Relaxed structures from a DFT study of gaseous WOI2; name: diiodooxotungsten

They can include metastable forms and fragments. An ion may have rearranged or come apart. Learned potentials proposed many of the starting structures.

The neutral form of WOI2 (2 I, 1 O and 1 W atoms, triplet), relaxed in ωB97X-D3(BJ):
4
pbc="F F F"
W 0.042 -0.182 0.01
O 0.421 -1.806 0.101
I -2.331 0.463 -0.79
I 1.868 1.524 0.679

The cation of WOI2 (2 I, 1 O and 1 W atoms, charge +1, doublet), relaxed in ωB97X-D3(BJ):
4
pbc="F F F"
W 0.076 -0.066 0.357
O 0.408 -1.685 0.289
I -2.351 0.427 0.042
I 1.867 1.324 -0.688

The anion of WOI2 (2 I, 1 O and 1 W atoms, charge -1, doublet), relaxed in ωB97X-D3(BJ):
4
pbc="F F F"
W 0.024 -0.113 0.014
O 0.372 -1.745 0.216
I -2.407 0.363 -0.883
I 2.012 1.494 0.654
